Relaxed point defects in AlNbCl8 (C2/m)

Each is one defect in a periodic cell, named by the atoms that it adds and removes. Nearby atoms may have rearranged, and its site needn't be the most stable one. Unless it was free, the lattice is the bulk crystal's, which may come from another functional.

Cl in place of one Nb atom (Al6Cl49Nb5, charge -2), relaxed in r2SCAN+rVV10:
60
Lattice="0.4729 -7.5947 -8.1711 -8.0605 3.7974 -8.4161 9.0064 3.7974 -7.926" pbc="T T T"
Cl 3.16 0.005 -20.745
Cl -1.052 -0.014 -20.338
Cl 1.413 2.046 -18.685
Cl 1.544 -2.017 -18.606
Al -2.054 0.024 -18.488
Cl -3.489 -1.635 -18.356
Cl 5.017 -2.156 -18.202
Cl -0.804 0.095 -16.827
Cl -1.084 3.797 -16.643
Cl -0.244 -3.793 -16.353
Cl -5.988 -3.763 -16.281
Cl 2.811 3.638 -16.07
Cl 3.121 -3.719 -16.048
Cl 2.819 0.027 -16.041
Al -4.633 -3.797 -14.602
Cl -3.423 -2.053 -14.639
Cl -3.09 2.12 -14.638
Cl 5.454 -1.606 -14.367
Cl 5.456 1.704 -14.373
Al 3.997 0.05 -14.315
Nb -1.026 3.758 -14.317
Cl -0.381 -3.797 -14.078
Nb 7.528 0.045 -14.116
Cl 0.339 1.983 -14.124
Cl 0.411 5.474 -14.127
Cl 0.026 -1.553 -14.025
Cl 8.958 -1.674 -13.925
Cl -5.507 0.087 -12.671
Cl 3.202 -3.799 -12.494
Cl 2.985 0.072 -12.487
Cl 3.107 3.726 -12.389
Cl -1.702 3.793 -12.1
Cl -1.738 0.257 -12.044
Cl -1.296 -3.79 -11.922
Cl 6.846 0.009 -11.892
Cl -7.58 1.749 -10.583
Cl 1.092 -5.511 -10.469
Cl 1.096 -2.052 -10.514
Nb -6.185 -0.013 -10.456
Cl 1.032 2.042 -10.364
Nb 2.497 -3.785 -10.27
Cl -4.134 -1.673 -10.269
Al -2.702 0.008 -10.224
Nb 2.422 3.803 -10.179
Cl 4.573 -2.102 -10.009
Cl -4.189 1.633 -10.022
Cl 4.45 2.082 -9.864
Al 5.913 3.729 -9.866
Cl -1.431 -0.152 -8.587
Cl -1.573 -3.78 -8.501
Cl 6.989 3.803 -8.068
Cl 2.532 -3.723 -7.956
Cl 2.311 -0.027 -7.844
Cl -3.963 2.007 -6.487
Cl 4.966 1.618 -6.18
Al 3.503 -0.032 -6.127
Cl -0.104 -1.984 -5.989
Cl -0.561 1.545 -5.874
Cl 2.51 -0.061 -4.288
Cl -1.934 -0.27 -3.649

Cl in place of one Nb atom (Al6Cl49Nb5, charge -1, atomic moments summing to 0.8 μB), loosely relaxed in r2SCAN+rVV10:
60
Lattice="0.4729 -7.5947 -8.1711 -8.0605 3.7974 -8.4161 9.0064 3.7974 -7.926" pbc="T T T"
Cl 3.205 0.019 -20.687
Cl -1.011 -0.017 -20.211
Cl 1.596 -2.059 -18.659
Cl 1.409 2.039 -18.678
Al -2.048 0.034 -18.384
Cl 5.048 -2.203 -18.332
Cl -3.493 -1.625 -18.296
Cl -0.855 0.12 -16.676
Cl -1.122 3.839 -16.608
Cl -0.24 -3.419 -16.389
Cl -5.938 -3.847 -16.256
Cl 3.167 -3.747 -16.106
Cl 2.867 -0.012 -16.103
Cl 2.849 3.596 -16.084
Al -4.668 -3.744 -14.555
Cl -3.329 -2.129 -14.641
Cl -3.136 2.199 -14.59
Al 4.019 0.008 -14.358
Cl 5.486 1.655 -14.399
Cl 5.447 -1.669 -14.341
Nb -1.05 3.805 -14.285
Cl -0.446 -3.487 -14.121
Nb 7.538 -0.03 -14.136
Cl 0.334 2.041 -14.116
Cl 0.381 5.529 -14.101
Cl 8.954 -1.762 -13.94
Cl 0.581 -1.64 -13.835
Cl -5.492 0.076 -12.683
Cl 2.963 0.069 -12.546
Cl 3.058 3.613 -12.465
Cl 3.091 -3.828 -12.396
Cl -1.74 0.133 -12.201
Cl -1.704 3.8 -12.058
Cl -1.232 -3.645 -11.946
Cl 6.882 -0.019 -11.909
Cl -7.537 1.732 -10.57
Nb -6.165 -0.045 -10.47
Al -2.666 -0.099 -10.354
Cl 1.158 -1.991 -10.325
Cl -4.132 -1.741 -10.317
Cl 1.016 2.024 -10.335
Cl 1.074 -5.503 -10.248
Nb 2.46 3.751 -10.233
Nb 2.501 -3.774 -10.145
Cl -4.1 1.56 -10.051
Cl 4.57 -2.096 -9.981
Cl 4.504 2.054 -9.962
Al 5.969 3.701 -9.968
Cl -1.351 -0.297 -8.744
Cl -1.598 -3.879 -8.519
Cl 7.024 3.781 -8.16
Cl 2.624 -3.712 -7.834
Cl 2.263 0.097 -7.764
Cl -4.147 1.871 -6.428
Cl -1.592 1.816 -6.263
Cl -0.07 -2.07 -6.057
Al 3.477 0.061 -6.058
Cl 4.956 1.694 -6.106
Cl 2.434 0.019 -4.242
Cl -1.83 -0.252 -3.736

Al in place of one Cl atom (Al7Cl47Nb6, charge +2), relaxed in r2SCAN+rVV10:
60
Lattice="0.4729 -7.5947 -8.1711 -8.0605 3.7974 -8.4161 9.0064 3.7974 -7.926" pbc="T T T"
Cl 3.359 -0.049 -20.704
Cl -0.938 0.047 -20.206
Cl 1.59 -2.025 -18.612
Cl -3.558 -1.593 -18.527
Al -2.068 0.112 -18.464
Cl 1.577 2.081 -18.461
Cl 4.936 -2.173 -18.127
Cl -1.062 0.24 -16.65
Cl -1.168 3.867 -16.697
Cl -5.591 -3.76 -16.323
Cl 3.253 3.956 -16.173
Cl -0.347 -2.874 -16.044
Cl 2.139 -0.951 -15.229
Al -4.518 -3.83 -14.53
Cl -3.077 2.191 -14.539
Cl -3.061 -2.144 -14.444
Cl 5.022 1.432 -14.437
Nb -1.008 3.902 -14.388
Cl 0.396 5.649 -14.259
Cl 5.384 -1.869 -14.241
Cl 0.46 2.188 -14.247
Al 3.882 -0.339 -14.108
Nb 7.448 -0.041 -14.083
Nb -1.014 -3.68 -14.025
Cl 8.914 -1.716 -13.882
Al 1.254 -2.051 -13.03
Cl -5.562 0.017 -12.806
Cl 2.858 -3.681 -12.615
Cl 3.106 3.759 -12.513
Cl 2.684 -0.265 -12.254
Cl -1.275 -0.078 -12.212
Cl -1.606 3.899 -12.145
Cl 6.713 0.04 -11.896
Cl -1.618 -3.667 -11.806
Cl -7.492 1.783 -10.658
Cl 0.945 -2.188 -10.453
Nb -6.049 0.065 -10.538
Cl -3.898 1.671 -10.525
Cl 0.921 2.08 -10.51
Cl 1.12 -5.65 -10.391
Cl -3.98 -1.633 -10.436
Al -2.492 -0.017 -10.448
Nb 2.429 3.741 -10.296
Nb 2.486 -3.91 -10.089
Cl 4.389 -2.151 -10.052
Cl 4.504 2.104 -10.049
Al 5.945 3.785 -10.038
Cl -1.387 -0.008 -8.668
Cl -1.772 -3.877 -8.442
Cl 7.151 3.824 -8.324
Cl 2.358 -0.077 -7.951
Cl 2.505 3.56 -7.985
Cl 2.435 -3.783 -7.84
Cl -3.428 2.208 -6.415
Al 3.505 0.023 -6.191
Cl 4.94 1.706 -6.19
Cl -0.247 -2.029 -6.043
Cl -0.19 2.093 -5.915
Cl 2.338 0.064 -4.442
Cl -2.008 0.01 -3.924

Al in place of one Cl atom (Al7Cl47Nb6, charge +4), loosely relaxed in r2SCAN+rVV10:
60
Lattice="0.4729 -7.5947 -8.1711 -8.0605 3.7974 -8.4161 9.0064 3.7974 -7.926" pbc="T T T"
Cl 3.301 0.094 -20.805
Cl -0.864 -0.02 -20.157
Cl 1.714 -1.936 -18.493
Cl 1.586 2.077 -18.488
Cl -3.441 -1.673 -18.35
Al -2.029 0.018 -18.402
Cl 5.243 -2.211 -17.871
Cl -0.927 3.803 -16.738
Cl -0.873 0.089 -16.638
Al 0.536 5.398 -16.586
Cl 2.484 4.39 -16.091
Cl 3.09 -3.851 -16.031
Cl 2.825 0.123 -15.981
Cl -2.958 -2.13 -14.736
Cl -3.068 2.208 -14.7
Nb -0.845 -3.694 -14.493
Cl 5.433 -1.621 -14.28
Al 3.984 0.048 -14.22
Cl 5.458 1.7 -14.229
Cl 0.231 5.563 -14.235
Nb 7.501 0.017 -14.122
Cl 0.262 2.046 -14.076
Nb -1.261 3.665 -14.099
Cl 8.913 -1.752 -14.041
Cl 0.435 -1.966 -13.943
Al -3.748 -3.763 -13.514
Cl -5.535 0.06 -12.798
Cl 2.856 0.038 -12.455
Cl 3.117 -3.847 -12.4
Cl 3.383 3.96 -12.333
Cl -1.994 -3.742 -12.153
Cl -1.801 -0.02 -12.047
Cl 6.963 -0.03 -11.853
Cl -1.629 3.916 -11.929
Cl -7.612 1.789 -10.801
Nb -5.985 -0.033 -10.626
Cl 1.115 2.166 -10.503
Cl 1.001 -2.142 -10.345
Cl 1.17 -5.639 -10.237
Nb 2.502 -3.806 -10.168
Cl -4.158 1.751 -10.184
Al 6.014 3.68 -10.158
Nb 2.557 3.85 -10.16
Al -2.576 0.173 -10.126
Cl 4.563 -2.136 -10.017
Cl 4.624 2.05 -9.939
Cl -4.196 -1.453 -9.848
Cl -1.199 3.899 -8.557
Cl -1.667 -3.708 -8.511
Cl -1.355 0.191 -8.462
Cl 7.455 3.528 -8.348
Cl 2.289 0.054 -7.981
Cl 2.678 -3.753 -7.846
Cl -3.421 2.223 -6.566
Al 3.393 0.105 -6.241
Cl 5.008 1.637 -6.212
Cl -0.059 -2.051 -6.041
Cl -0.033 2.166 -5.783
Cl 2.515 -0.039 -4.363
Cl -1.798 0.01 -3.914

Al in place of one Cl atom (Al7Cl47Nb6, charge +3, atomic moments summing to 0.9 μB), relaxed in r2SCAN+rVV10:
60
Lattice="0.4729 -7.5947 -8.1711 -8.0605 3.7974 -8.4161 9.0064 3.7974 -7.926" pbc="T T T"
Cl 3.322 0.063 -20.747
Cl -0.899 0.001 -20.177
Cl 1.684 -1.964 -18.508
Cl 1.583 2.068 -18.495
Cl -3.472 -1.666 -18.374
Al -2.038 0.009 -18.414
Cl 5.218 -2.208 -17.886
Cl -0.938 3.82 -16.751
Cl -0.894 0.048 -16.647
Al 0.551 5.398 -16.555
Cl 2.505 4.376 -16.06
Cl 3.075 -3.848 -16.04
Cl 2.829 0.053 -15.968
Cl -2.971 -2.13 -14.721
Cl -3.115 2.182 -14.668
Nb -0.851 -3.684 -14.51
Cl 5.463 -1.641 -14.284
Cl 0.228 5.616 -14.254
Al 4.002 0.015 -14.224
Cl 5.457 1.682 -14.25
Nb 7.519 0.025 -14.123
Cl 0.316 2.056 -14.093
Nb -1.24 3.664 -14.131
Cl 0.435 -1.959 -13.965
Cl 8.941 -1.733 -14.033
Al -3.735 -3.756 -13.471
Cl -5.5 0.054 -12.798
Cl 3.1 -3.82 -12.408
Cl 2.904 0.003 -12.439
Cl 3.363 3.944 -12.345
Cl -1.96 -3.728 -12.143
Cl -1.73 -0.013 -12.047
Cl 6.965 -0.016 -11.866
Cl -1.617 3.853 -11.917
Cl -7.612 1.84 -10.752
Nb -5.995 -0.012 -10.589
Cl 1.121 2.137 -10.502
Cl 1.135 -5.602 -10.258
Cl 1.012 -2.108 -10.341
Nb 2.495 -3.789 -10.172
Al -2.588 0.155 -10.154
Cl -4.127 1.764 -10.171
Nb 2.542 3.836 -10.173
Al 6.011 3.683 -10.146
Cl 4.555 -2.136 -10.007
Cl -4.134 -1.473 -9.872
Cl 4.614 2.053 -9.947
Cl -1.223 3.908 -8.57
Cl -1.651 -3.728 -8.514
Cl -1.343 0.213 -8.493
Cl 7.411 3.547 -8.352
Cl 2.656 -3.762 -7.858
Cl 2.295 0.056 -7.947
Cl -3.411 2.232 -6.536
Al 3.412 0.067 -6.201
Cl 4.988 1.635 -6.196
Cl -0.067 -2.031 -6.059
Cl -0.027 2.18 -5.809
Cl 2.441 0.012 -4.359
Cl -1.844 0.031 -3.933

Al in place of one Cl atom (Al7Cl47Nb6, charge +1, atomic moments summing to 0.9 μB), loosely relaxed in r2SCAN+rVV10:
60
Lattice="0.4729 -7.5947 -8.1711 -8.0605 3.7974 -8.4161 9.0064 3.7974 -7.926" pbc="T T T"
Cl 3.311 0.028 -20.785
Cl -0.977 -0.046 -20.301
Cl 1.442 -2.045 -18.61
Al -2.097 0.087 -18.549
Cl 1.56 2.081 -18.461
Cl 4.914 -2.179 -18.339
Cl -3.435 -1.694 -18.342
Cl -1.007 0.357 -16.795
Cl -1.243 3.919 -16.72
Cl 3.034 -3.818 -16.182
Cl 2.895 -0.066 -16.171
Cl 3.435 3.864 -16.224
Cl 0.254 -1.986 -15.099
Al -4.479 -3.895 -14.555
Cl -3.012 -2.174 -14.588
Cl -3.086 2.209 -14.558
Nb -1.038 3.91 -14.418
Al 3.835 -0.269 -14.336
Cl 0.4 2.169 -14.319
Cl 0.382 5.649 -14.308
Cl 5.248 -1.877 -14.056
Cl 8.809 -1.791 -14.086
Nb 7.359 -0.086 -13.996
Nb -1.001 -3.54 -13.9
Cl 5.086 1.436 -13.846
Cl -5.609 -0.048 -12.843
Cl 2.269 -0.414 -12.722
Cl 2.93 3.807 -12.579
Cl 2.714 -3.778 -12.521
Al 0.966 -2.348 -12.466
Cl -1.182 -0.331 -12.217
Cl -1.587 3.883 -12.163
Cl -1.745 -3.864 -11.73
Cl 6.945 -0.166 -11.726
Cl -3.801 1.564 -10.687
Nb -6.015 0.015 -10.567
Cl -7.418 1.768 -10.612
Cl -3.981 -1.741 -10.543
Al -2.47 -0.165 -10.482
Cl 0.962 2.039 -10.439
Cl 1.07 -5.717 -10.29
Nb 2.379 3.797 -10.324
Cl 0.867 -2.24 -10.217
Cl 4.38 -2.174 -10.191
Cl 4.433 2.11 -10.154
Al 5.907 3.76 -10.132
Nb 2.557 -4.051 -9.955
Cl -1.431 -0.081 -8.674
Cl -2.162 -3.81 -8.316
Cl 6.982 3.811 -8.338
Cl -5.97 3.693 -8.208
Cl 2.359 0.024 -7.932
Cl 2.638 -3.698 -7.692
Cl -0.173 2.288 -6.266
Al 3.485 0.041 -6.165
Cl -3.415 2.17 -6.247
Cl -0.28 -2.115 -6.058
Cl 4.917 1.726 -6.149
Cl 2.349 0.042 -4.404
Cl -1.924 -0.056 -3.938

Al in place of one Nb atom (Al7Cl48Nb5, charge -2), relaxed in r2SCAN+rVV10:
60
Lattice="0.4729 -7.5947 -8.1711 -8.0605 3.7974 -8.4161 9.0064 3.7974 -7.926" pbc="T T T"
Cl 3.046 -0.033 -20.679
Cl -1.084 -0.059 -20.149
Cl 1.456 2.078 -18.61
Cl 1.424 -2.043 -18.387
Cl 4.949 -2.086 -18.257
Al -2.115 -0.048 -18.311
Cl -3.572 -1.689 -18.216
Cl -0.875 0.018 -16.633
Cl -1.07 3.777 -16.646
Cl -1.13 -3.786 -16.264
Cl -6.05 -3.781 -16.235
Cl 2.912 0.133 -16.053
Cl 2.921 3.71 -16.069
Cl 3.18 -3.742 -16.019
Cl -3.025 2.09 -14.599
Al -4.731 -3.802 -14.528
Cl -3.622 -1.985 -14.549
Al -0.295 -3.798 -14.283
Cl 5.448 -1.598 -14.315
Al 4.017 0.079 -14.282
Cl 5.506 1.716 -14.335
Nb -1.005 3.764 -14.318
Cl 0.348 5.547 -14.152
Cl 0.901 -2.018 -14.146
Nb 7.534 0.043 -14.065
Cl 0.416 2.034 -14.121
Cl 8.889 -1.734 -13.855
Cl -5.493 0.082 -12.671
Cl -1.484 -3.812 -12.489
Cl 3.312 -3.839 -12.402
Cl 3.022 0.157 -12.446
Cl 2.906 3.77 -12.373
Cl -1.673 3.782 -12.097
Cl -1.519 0.052 -12.034
Cl 6.853 0.042 -11.836
Cl 1.053 -2.09 -10.6
Cl -7.528 1.77 -10.586
Cl 1.044 -5.563 -10.547
Nb -6.119 0.012 -10.449
Nb 2.437 -3.83 -10.269
Cl -4.057 -1.662 -10.274
Al -2.582 -0.015 -10.235
Cl 0.975 2.068 -10.165
Cl -4.057 1.629 -10.109
Nb 2.382 3.827 -10.121
Cl 4.498 2.168 -9.987
Al 5.92 3.852 -10.048
Cl 4.524 -2.162 -9.873
Cl -1.539 -3.783 -8.456
Cl -1.402 -0.08 -8.512
Cl 7.018 3.864 -8.258
Cl 2.346 -3.76 -7.959
Cl 2.417 -0.157 -7.893
Cl -4.09 1.978 -6.402
Cl 4.973 1.606 -6.2
Al 3.544 -0.072 -6.137
Cl 0.43 2.015 -6.018
Cl -0.054 -2.022 -5.938
Cl 2.587 -0.129 -4.281
Cl -1.944 -0.006 -3.867

Al in place of one Nb atom (Al7Cl48Nb5, charge -1, atomic moments summing to 0.8 μB), relaxed in r2SCAN+rVV10:
60
Lattice="0.4729 -7.5947 -8.1711 -8.0605 3.7974 -8.4161 9.0064 3.7974 -7.926" pbc="T T T"
Cl 3.123 0.113 -20.636
Cl -1.069 -0.048 -20.157
Cl 1.47 -2.025 -18.476
Cl 1.442 2.084 -18.464
Cl -3.59 -1.696 -18.269
Al -2.116 -0.059 -18.332
Cl 4.987 -2.077 -18.247
Cl -0.9 -0.025 -16.634
Cl -1.09 3.773 -16.608
Cl -5.879 -3.901 -16.217
Cl 3.149 -3.681 -16.04
Cl 2.835 0.079 -15.985
Cl 3.004 3.816 -15.997
Al -0.25 -3.881 -14.586
Cl -3.527 -1.845 -14.611
Cl -3.023 2.067 -14.553
Al -4.708 -3.583 -14.477
Cl 5.45 -1.608 -14.313
Cl 5.47 1.702 -14.322
Nb -1.006 3.748 -14.283
Al 3.999 0.051 -14.248
Nb 7.52 0.048 -14.072
Cl 0.412 2.013 -14.1
Cl 0.366 5.525 -14.109
Cl 0.685 -2.062 -14.04
Cl 8.893 -1.725 -13.887
Cl -1.692 -4.049 -12.87
Cl -5.533 0.047 -12.617
Cl 3.235 -3.822 -12.417
Cl 3.002 0.092 -12.41
Cl 2.979 3.771 -12.402
Cl -1.669 3.762 -12.061
Cl -1.527 -0.047 -11.994
Cl 6.87 0.038 -11.84
Cl 1.045 -5.591 -10.5
Cl 1.02 -2.093 -10.539
Cl -7.55 1.771 -10.548
Nb -6.138 0.022 -10.394
Nb 2.429 -3.83 -10.258
Cl -4.082 -1.659 -10.194
Al -2.604 -0.013 -10.202
Cl 1.006 2.082 -10.205
Nb 2.413 3.834 -10.154
Cl -4.055 1.651 -10.149
Cl 4.504 2.181 -9.956
Al 5.946 3.843 -10.02
Cl 4.508 -2.185 -9.888
Cl -1.568 -3.764 -8.468
Cl -1.454 -0.024 -8.457
Cl -1.601 3.797 -8.337
Cl 7.071 3.856 -8.25
Cl 2.359 -3.76 -7.949
Cl 2.474 -0.155 -7.927
Cl -3.894 2.19 -6.184
Al 3.553 -0.089 -6.138
Cl 4.975 1.597 -6.146
Cl 0.429 1.966 -6.149
Cl -0.072 -2.011 -5.963
Cl 2.517 -0.139 -4.32
Cl -1.945 0.001 -3.864

Nb in place of one Cl atom (Al6Cl47Nb7, charge +4), loosely relaxed in r2SCAN+rVV10:
60
Lattice="0.4729 -7.5947 -8.1711 -8.0605 3.7974 -8.4161 9.0064 3.7974 -7.926" pbc="T T T"
Cl 3.316 0.062 -20.609
Cl -0.959 0.032 -20.299
Cl 1.506 2.203 -18.675
Cl 1.598 -2.015 -18.481
Cl -3.635 -1.371 -18.46
Al -2.03 0.171 -18.531
Cl 5.13 -2.186 -18.026
Cl -1.009 0.27 -16.723
Cl -0.683 4.006 -16.734
Nb 1.241 5.623 -16.743
Cl 2.736 0.125 -16.12
Cl 3.105 -3.846 -16.043
Cl 2.773 3.911 -16.046
Nb -0.984 -3.677 -14.675
Cl -3.099 -2.058 -14.705
Cl -2.895 2.317 -14.692
Cl 5.447 1.689 -14.469
Cl 5.38 -1.622 -14.424
Al 3.95 0.066 -14.41
Cl 0.364 -1.969 -14.187
Nb 7.448 0.007 -14.19
Nb -1.015 3.81 -14.181
Cl 0.513 5.635 -14.195
Cl 0.406 2.101 -14.116
Cl 8.848 -1.763 -13.955
Al -3.766 -3.686 -13.397
Cl -5.345 0.185 -12.828
Cl 2.864 0.09 -12.608
Cl 3.193 3.883 -12.396
Cl -1.888 -3.674 -12.228
Cl -1.612 0.144 -12.11
Cl -1.494 4 -12.007
Cl 6.815 0.025 -11.943
Cl 1.364 -4.966 -11.17
Nb -6.069 0.118 -10.62
Cl 1.074 2.084 -10.401
Cl 4.426 -2.002 -10.276
Cl 1.167 -1.729 -10.314
Al -2.608 0.058 -10.268
Cl -4.129 -1.552 -10.236
Al 5.994 3.729 -10.23
Nb 2.503 3.806 -10.179
Cl -4.098 1.726 -10.109
Cl 4.594 2.08 -10.019
Nb 2.496 -3.48 -9.939
Cl -1.549 4.005 -8.742
Cl -1.557 -3.845 -8.591
Cl -1.397 0.041 -8.568
Cl 7.383 3.61 -8.5
Cl -6.408 3.578 -8.352
Cl 2.17 -3.929 -7.801
Cl 2.364 0.059 -7.772
Cl -3.53 2.296 -6.537
Cl 5.187 1.739 -6.274
Cl -0.135 2.155 -6.194
Cl -0.134 -2.048 -6.1
Al 3.61 0.183 -6.12
Cl 2.799 0.145 -4.204
Cl -1.937 0.123 -4.073
Cl 0.406 -1.938 -2.782

Nb in place of one Cl atom (Al6Cl47Nb7, charge +5, atomic moments summing to 0.9 μB), loosely relaxed in r2SCAN+rVV10:
60
Lattice="0.4729 -7.5947 -8.1711 -8.0605 3.7974 -8.4161 9.0064 3.7974 -7.926" pbc="T T T"
Cl 3.399 0.049 -20.565
Cl -0.926 0.03 -20.36
Al -2.094 0.139 -18.652
Cl -3.689 -1.441 -18.632
Cl 1.523 2.158 -18.62
Cl 1.574 -2.007 -18.492
Cl 5.144 -2.147 -18.042
Cl -1.133 0.245 -16.808
Cl -0.688 4.088 -16.739
Nb 1.099 5.822 -16.534
Cl 2.835 0.162 -16.15
Cl 3.132 -3.831 -16.072
Cl 2.699 4.031 -16.076
Cl -3.081 -2.161 -14.752
Cl -2.948 2.309 -14.791
Nb -0.906 -3.691 -14.656
Cl 5.416 -1.563 -14.357
Al 3.971 0.111 -14.381
Cl 0.37 -1.909 -14.275
Cl 5.464 1.748 -14.349
Cl 0.359 2.101 -14.19
Nb -1.112 3.765 -14.19
Nb 7.477 0.073 -14.144
Cl 0.42 5.644 -14.093
Cl 8.905 -1.689 -13.982
Al -3.696 -3.785 -13.403
Cl -5.387 0.007 -12.843
Cl 2.799 0.14 -12.637
Cl 3.213 3.916 -12.409
Cl -1.83 -3.667 -12.22
Cl -1.723 0.1 -12.159
Cl -1.564 3.922 -12.013
Cl 6.908 0.035 -11.879
Cl -7.499 1.867 -11.007
Cl 1.19 -5.284 -10.727
Nb -5.957 -0.031 -10.672
Cl 1.108 -1.924 -10.567
Cl 4.344 -2.091 -10.477
Cl 1.083 2.103 -10.447
Al -2.545 0.137 -10.244
Cl -4.138 1.727 -10.176
Nb 2.496 3.829 -10.201
Al 5.979 3.762 -10.231
Cl -4.105 -1.519 -10.088
Nb 2.454 -3.596 -9.967
Cl 4.621 2.098 -10.041
Cl -1.482 3.876 -8.723
Cl -1.338 0.124 -8.564
Cl -1.584 -3.734 -8.544
Cl 7.318 3.713 -8.39
Cl -6.449 3.681 -8.157
Cl 2.392 0.049 -8.005
Cl 2.34 -3.675 -7.763
Cl -3.435 2.19 -6.492
Al 3.531 0.194 -6.285
Cl 5.135 1.73 -6.284
Cl 0 2.209 -6.059
Cl -0.097 -1.982 -6.046
Cl 2.64 0.072 -4.406
Cl -1.784 0.105 -3.961

Nb in place of one Cl atom (Al6Cl47Nb7, charge +3, atomic moments summing to 0.9 μB), loosely relaxed in r2SCAN+rVV10:
60
Lattice="0.4729 -7.5947 -8.1711 -8.0605 3.7974 -8.4161 9.0064 3.7974 -7.926" pbc="T T T"
Cl 3.351 0.087 -20.575
Cl -0.963 0.08 -20.353
Cl -3.663 -1.421 -18.567
Al -2.045 0.131 -18.594
Cl 1.493 2.183 -18.576
Cl 1.587 -2.032 -18.539
Cl 5.112 -2.173 -18.025
Cl -0.776 4.048 -16.886
Cl -1.049 0.171 -16.773
Nb 1.161 5.585 -16.615
Cl 3.077 -3.843 -16.08
Cl 2.778 0.039 -16.131
Cl 2.78 3.933 -15.955
Cl -2.916 2.305 -14.756
Nb -0.946 -3.683 -14.683
Cl -3.073 -2.077 -14.743
Cl 5.433 -1.633 -14.428
Al 3.971 0.025 -14.409
Cl 5.427 1.685 -14.448
Cl 0.438 2.104 -14.251
Nb -0.946 3.869 -14.335
Cl 0.351 -1.928 -14.227
Nb 7.472 0.045 -14.181
Cl 0.553 5.749 -14.138
Cl 8.906 -1.696 -13.973
Al -3.758 -3.685 -13.422
Cl -5.422 0.155 -12.763
Cl 2.886 0.029 -12.609
Cl 3.23 3.891 -12.419
Cl -1.875 -3.658 -12.243
Cl -1.642 0.119 -12.095
Cl -1.492 3.964 -12.108
Cl 6.821 0.032 -11.947
Cl 1.232 -5.194 -10.752
Nb -6.121 0.145 -10.526
Cl 1.09 2.069 -10.47
Cl 1.175 -1.865 -10.371
Cl 4.399 -2.07 -10.289
Al -2.642 0.098 -10.256
Al 5.99 3.742 -10.171
Nb 2.494 3.799 -10.22
Cl -4.142 -1.521 -10.142
Cl -4.128 1.76 -10.105
Cl 4.586 2.088 -10.032
Nb 2.498 -3.582 -9.85
Cl -1.48 3.926 -8.747
Cl -1.562 -3.788 -8.585
Cl -1.41 0.11 -8.561
Cl -6.448 3.618 -8.423
Cl 7.32 3.647 -8.419
Cl 2.388 0.079 -7.843
Cl 2.35 -3.769 -7.671
Cl -3.498 2.286 -6.533
Cl 5.177 1.775 -6.35
Al 3.661 0.158 -6.187
Cl -0.139 -1.992 -6.092
Cl -0.068 2.19 -6.09
Cl 2.73 0.195 -4.318
Cl -1.932 0.128 -4.013
Cl 0.427 -1.894 -2.71

Nb in place of one Al atom (Al5Cl48Nb7, charge +2), loosely relaxed in r2SCAN+rVV10:
60
Lattice="0.4729 -7.5947 -8.1711 -8.0605 3.7974 -8.4161 9.0064 3.7974 -7.926" pbc="T T T"
Cl 3.449 -0.004 -20.478
Cl -0.993 -0.007 -20.121
Cl 1.517 -2.066 -18.548
Cl 1.435 2.046 -18.513
Cl -3.572 -1.697 -18.34
Al -2.099 -0.04 -18.349
Cl 4.974 -2.112 -18.083
Cl -0.962 -0.124 -16.576
Cl -1.116 3.792 -16.606
Cl -5.825 -3.808 -16.056
Cl 2.996 -3.834 -16.077
Cl 2.927 3.849 -16.063
Cl 2.77 -0.034 -15.99
Cl -3.18 -1.904 -14.835
Cl -3.104 2.146 -14.537
Nb -4.332 -3.808 -14.408
Nb -0.612 -3.796 -14.353
Cl 5.458 -1.666 -14.337
Al 3.991 -0.024 -14.28
Cl 5.426 1.654 -14.332
Nb -1.032 3.785 -14.292
Nb 7.497 0.015 -14.08
Cl 0.378 2.039 -14.115
Cl 0.379 5.55 -14.101
Cl 0.638 -2.036 -13.981
Cl 8.907 -1.751 -13.891
Cl -5.477 -0.08 -12.675
Cl -2.05 -3.804 -12.517
Cl 2.924 -0.043 -12.469
Cl 3.112 3.855 -12.462
Cl 3.128 -3.774 -12.371
Cl -1.573 -0.143 -12.062
Cl -1.672 3.781 -12.053
Cl 6.853 0.012 -11.856
Cl -7.542 1.764 -10.681
Nb -6.169 0.001 -10.456
Cl 1.045 2.033 -10.448
Cl 1.046 -5.541 -10.344
Cl 1.005 -2.044 -10.336
Cl -4.072 1.663 -10.267
Nb 2.44 -3.765 -10.157
Al -2.625 -0.011 -10.249
Nb 2.457 3.765 -10.226
Cl -4.088 -1.658 -10.116
Cl 4.532 2.173 -10.004
Al 5.978 3.842 -10.025
Cl 4.511 -2.176 -9.864
Cl -1.584 -3.781 -8.48
Cl -1.439 0.112 -8.517
Cl -1.409 3.794 -8.404
Cl 7.206 3.791 -8.328
Cl 2.494 -3.799 -7.833
Cl 2.335 0.047 -7.844
Cl -3.639 1.892 -6.679
Al 3.522 0.026 -6.113
Cl 4.988 1.67 -6.121
Cl -0.1 -2.034 -5.982
Cl 0.17 2.041 -5.818
Cl 2.413 0.031 -4.324
Cl -2.02 0.149 -3.947
